Relaxed surfaces of GeS2 (I-43m)

Miller indices refer to the conventional cell with roughly a = 10.2 Å. A slab's termination, or an adsorbate's site, needn't be the most stable one. Unless it was free, the lattice is the bulk crystal's, which may come from another functional.

A (100) slab (18 Ge and 36 S atoms), relaxed in r2SCAN+rVV10:
54
Lattice="10.1474 0 0 0 10.1474 0 0 0 29.1211" pbc="T T F"
S 4.106 9.62 7.739
S 0.392 5.44 8.004
S 1.227 1.359 8.155
Ge 4.684 1.696 8.224
S 8.771 8.591 8.16
S 7.004 1.506 8.253
S 9.063 4.051 8.332
Ge 2.49 9.955 9.167
Ge 10.04 7.215 9.352
Ge 7.81 10.082 9.545
Ge 10.145 2.504 9.64
S 1.765 8.143 10.218
S 3.601 1.149 10.709
S 6.4 8.801 10.719
S 9.161 1.002 10.974
S 1.351 3.685 10.96
S 8.84 6.489 11.061
Ge 5.072 10.087 11.935
Ge 0.005 5.028 12.103
S 6.358 1.328 13.098
S 3.734 3.643 13.229
S 8.771 3.694 13.221
S 6.372 6.379 13.213
S 3.755 8.779 13.162
S 1.373 6.352 13.254
Ge 5.071 2.455 14.535
Ge 2.582 5.021 14.546
Ge 7.56 5.021 14.524
Ge 5.071 7.599 14.535
S 6.408 3.642 15.841
S 1.371 3.694 15.849
S 8.769 6.352 15.817
S 3.77 6.379 15.857
S 6.387 8.779 15.908
S 3.784 1.328 15.972
Ge 10.138 5.028 16.967
Ge 5.07 10.087 17.135
S 1.302 6.489 18.009
S 0.98 1 18.095
S 8.792 3.684 18.109
S 6.541 1.149 18.362
S 3.742 8.8 18.35
S 8.374 8.139 18.855
Ge 10.144 2.503 19.429
Ge 2.332 10.081 19.525
Ge 0.102 7.213 19.719
Ge 7.651 9.954 19.903
S 1.079 4.049 20.738
S 3.138 1.506 20.816
Ge 5.457 1.696 20.845
S 8.915 1.358 20.914
S 1.371 8.59 20.91
S 9.75 5.438 21.066
S 6.035 9.62 21.33

A (100) slab (18 Ge and 36 S atoms), relaxed in r2SCAN+rVV10 with the first 18 atoms held:
54
Lattice="10.1474 0 0 0 10.1474 0 0 0 27.9392" pbc="T T F"
Ge 5.074 0 12.024
Ge 0 5.074 12.024
S 6.429 1.309 13.206
S 8.838 3.719 13.206
S 1.309 6.429 13.206
S 3.719 8.838 13.206
S 1.355 1.355 13.252
S 8.792 8.792 13.252
Ge 2.537 0 14.561
Ge 7.611 0 14.561
Ge 0 2.537 14.561
Ge 0 7.611 14.561
S 3.719 1.309 15.916
S 8.792 1.355 15.869
S 1.309 3.719 15.916
S 8.838 6.429 15.916
S 1.355 8.792 15.869
S 6.429 8.838 15.916
Ge 5.074 0 6.715
Ge 0 5.074 6.715
S 6.329 1.365 8.028
S 8.783 3.818 8.028
S 1.365 6.329 8.028
S 3.818 8.783 8.028
S 3.66 3.66 8.16
S 6.487 6.487 8.16
Ge 5.081 2.501 9.46
Ge 2.501 5.081 9.46
Ge 7.646 5.067 9.46
Ge 5.067 7.646 9.46
S 3.767 1.34 10.828
S 1.34 3.767 10.828
S 6.391 3.756 10.755
S 3.756 6.391 10.755
S 8.807 6.38 10.828
S 6.38 8.807 10.828
Ge 5.074 0 17.094
Ge 0 5.074 17.094
S 3.931 3.931 17.876
S 6.216 6.216 17.876
S 6.339 1.282 18.391
S 8.865 3.808 18.391
S 1.282 6.339 18.391
S 3.808 8.865 18.391
Ge 4.97 2.709 19.386
Ge 2.709 4.97 19.386
Ge 7.439 5.178 19.386
Ge 5.178 7.439 19.386
S 3.341 1.856 20.664
S 1.856 3.341 20.664
S 8.291 6.806 20.664
S 6.806 8.291 20.664
S 6.352 3.796 20.757
S 3.796 6.352 20.757

A (110) slab (12 Ge and 24 S atoms), relaxed in r2SCAN+rVV10 with the first 18 atoms held:
36
Lattice="8.7879 0 0 -2.9293 8.2853 0 0 0 26.5466" pbc="T T F"
Ge 4.394 0 10.538
Ge -1.465 4.143 10.538
S 6.468 6.195 10.505
S 3.685 8.163 10.505
S 3.538 2.053 10.57
S 0.756 4.02 10.57
S 3.685 5.211 12.209
Ge 4.394 3.107 12.331
Ge 1.465 5.178 12.331
S 6.614 3.196 12.421
S 0.809 7.302 12.421
S 3.738 1.968 14.125
S 0.609 4.18 14.125
S 6.614 3.196 15.829
S 0.809 7.302 15.829
Ge 4.394 3.107 15.919
Ge 1.465 5.178 15.919
S 3.685 5.211 16.042
S 7.693 0.269 6.764
S 5.883 6.863 7.11
S 6.692 3.161 8.622
S 0.691 7.398 8.607
Ge 7.472 1.092 8.843
Ge -1.535 7.436 8.839
S 0.793 1.152 9.521
Ge -1.499 4.304 17.628
S 3.523 2.062 17.681
S 0.714 4.001 17.651
S -2.202 6.344 17.725
S 3.677 8.077 17.762
Ge 1.38 8.27 17.767
Ge 7.551 1.262 19.007
S 6.668 3.19 19.519
S 0.785 7.408 19.67
S 0.703 0.936 19.751
Ge -1.513 6.878 19.908

A (111) slab (24 Ge and 48 S atoms), relaxed in r2SCAN+rVV10 with the first 24 atoms held:
72
Lattice="14.3506 0 0 7.1753 12.428 0 0 0 25.7639" pbc="T T F"
Ge 5.381 1.036 10.735
Ge 8.969 1.036 10.735
Ge 3.588 4.143 10.735
Ge 10.763 4.143 10.735
Ge 5.381 7.25 10.735
Ge 8.969 7.25 10.735
S 14.351 4.18 12.809
S 10.795 10.338 12.809
S 17.906 10.338 12.809
S 5.259 1.069 12.955
S 9.092 1.069 12.955
S 3.555 4.02 12.955
S 10.795 4.02 12.955
S 5.471 7.339 12.955
S 8.879 7.339 12.955
S 12.647 7.302 13.008
S 16.055 7.302 13.008
S 14.351 10.253 13.008
Ge 12.557 5.178 13.664
Ge 16.144 5.178 13.664
Ge 10.763 8.285 13.664
Ge 17.938 8.285 13.664
Ge 12.557 11.392 13.664
Ge 16.144 11.392 13.664
S 10.759 2.082 6.95
S 7.099 8.26 6.932
S 3.461 2.025 7.005
S 16.098 5.217 7.02
S 9.101 11.161 6.993
S 19.563 11.378 7.026
S 14.389 1.893 7.198
Ge 9.334 8.844 7.716
Ge 17.408 12.251 7.731
Ge 16.081 3.359 7.874
Ge 3.113 0.164 8.002
Ge 12.518 2.51 8.03
Ge 5.803 9.569 7.968
S 7.176 0.051 9.846
S 3.641 6.183 9.825
S 10.726 6.186 9.847
S 10.768 0.021 9.993
S 12.752 3.37 10.004
S 8.952 9.3 9.964
S 19.402 9.357 9.996
S 10.957 12.036 9.991
S 1.794 3.013 10.101
S 5.462 3.132 10.054
S 8.879 3.18 10.098
S 7.16 6.103 10.092
S 8.748 11.53 14.944
S 19.749 11.54 15.442
S 14.242 1.983 15.453
S 16.253 5.129 15.904
S 12.4 5.23 15.872
S 18.03 8.183 15.881
S 10.544 8.288 15.882
S 16.064 11.545 15.898
S 12.474 11.558 15.878
S 10.66 2.218 16.16
Ge 8.912 9.781 16.315
Ge 10.365 12.227 16.306
S 3.5 1.993 16.37
S 7.139 8.459 16.441
Ge 10.834 0.033 16.485
Ge 15.887 3.013 16.52
Ge 12.67 3.107 16.51
Ge 19.598 9.646 16.543
S 9.684 10.991 18.053
S 13.29 3.435 18.647
S 18.771 10.054 18.608
S 18.479 12.101 18.629
S 15.29 2.88 18.662

A (211) slab (18 Ge and 36 S atoms), relaxed in r2SCAN+rVV10 with the first 25 atoms held:
54
Lattice="8.7879 0 0 0 14.3506 0 0 0 27.5193" pbc="T T F"
S 3.738 7.175 11.093
S 3.538 3.62 11.178
S 3.538 10.73 11.178
Ge 4.394 5.381 12.232
Ge 4.394 8.969 12.232
S 6.667 1.704 12.284
S 6.614 5.471 12.322
S 6.614 8.879 12.322
S 6.667 12.647 12.284
S 0.756 3.62 13.145
S 0.756 10.73 13.145
Ge 7.323 3.588 13.268
S 0.609 7.175 13.305
Ge 7.323 10.763 13.268
S 3.685 5.259 14.336
Ge 1.465 5.381 14.303
Ge 1.465 8.969 14.303
S 3.685 9.092 14.336
S 6.667 0 15.235
S 6.468 3.555 15.32
S 6.468 10.795 15.32
Ge 7.323 1.794 16.375
S 0.809 5.471 16.427
S 0.809 8.879 16.427
Ge 7.323 12.557 16.375
S 1.029 0.032 7.184
S 3.677 9.982 7.355
S 1.701 10.559 7.408
S 3.936 1.934 8.126
S 0.899 3.627 8.109
Ge 1.763 12.632 8.336
Ge 1.784 1.669 8.549
S 7.72 3.388 8.871
S 3.855 13.114 8.859
S 6.67 10.795 8.992
S 6.781 0.069 9.221
Ge 4.479 11.01 9.172
Ge 5.057 3.147 9.648
Ge 7.416 12.532 10.184
S 0.786 12.21 10.313
Ge 7.869 1.669 10.365
S 1.231 1.241 10.674
S 0.701 1.735 16.493
S 3.716 14.3 16.468
S 0.757 12.813 16.773
Ge 1.577 10.846 16.998
S 3.388 3.471 17.811
Ge 1 3.607 17.906
S 3.498 10.824 17.961
Ge 4.197 1.502 18.076
Ge 4.299 12.983 18.121
S 6.408 1.806 18.398
S 6.453 12.382 18.418
S 3.712 14.344 19.761

A (110) slab (24 Ge and 48 S atoms), relaxed in r2SCAN+rVV10:
72
Lattice="8.7879 0 0 -2.9293 16.5707 0 0 0 28.2506" pbc="T T F"
S 4.867 16.271 6.936
S -0.185 1.51 7.489
Ge 4.347 9.756 8.308
S 3.643 7.383 8.363
S 6.638 9.174 8.488
S 3.391 0.981 8.67
S 0.763 5.14 8.715
S 3.831 13.355 8.697
Ge 4.522 15.437 8.992
Ge 1.7 7.087 9.094
Ge 1.219 0.93 9.163
S -2.226 15.486 9.881
S 0.768 8.568 10.321
S 6.485 0.314 10.39
Ge 7.259 8.338 10.393
Ge 4.305 0.047 10.49
S 6.381 6.295 10.515
S 3.751 10.245 10.525
S -2.075 12.443 10.546
S 3.566 4.386 10.634
Ge 4.473 12.297 10.589
S 0.724 14.49 10.551
Ge 1.354 4.211 10.695
S 0.584 2.184 10.912
S 6.507 3.158 12.224
S 0.904 11.375 12.205
Ge 4.289 3.147 12.342
Ge 7.158 5.288 12.336
Ge -1.323 11.373 12.328
Ge 1.61 13.484 12.335
S 3.68 1.008 12.402
S 0.601 5.351 12.447
S 6.857 9.234 12.395
S 3.831 13.427 12.398
S 3.356 4.085 14.125
S 6.41 6.38 14.125
S 6.594 12.355 14.125
S 0.945 14.627 14.125
S 3.68 1.008 15.848
S 0.601 5.351 15.804
Ge 4.289 3.147 15.908
Ge 7.158 5.288 15.914
S 6.857 9.234 15.855
Ge -1.323 11.373 15.923
S 3.831 13.427 15.853
Ge 1.61 13.484 15.916
S 6.507 3.158 16.026
S 0.904 11.375 16.045
S 0.584 2.184 17.339
Ge 1.354 4.211 17.556
S 3.566 4.386 17.617
S 6.381 6.295 17.736
S 3.751 10.245 17.726
Ge 4.473 12.297 17.662
S -2.075 12.443 17.704
S 0.724 14.49 17.7
Ge 4.305 0.047 17.761
S 6.485 0.314 17.861
Ge 7.259 8.338 17.858
S 0.768 8.568 17.929
S -2.226 15.486 18.37
Ge 1.219 0.93 19.088
Ge 1.7 7.087 19.157
Ge 4.522 15.437 19.258
S 0.763 5.14 19.536
S 3.391 0.981 19.581
S 3.831 13.355 19.553
S 6.638 9.174 19.762
S 3.643 7.383 19.888
Ge 4.347 9.756 19.943
S -0.185 1.51 20.761
S 4.867 16.271 21.314
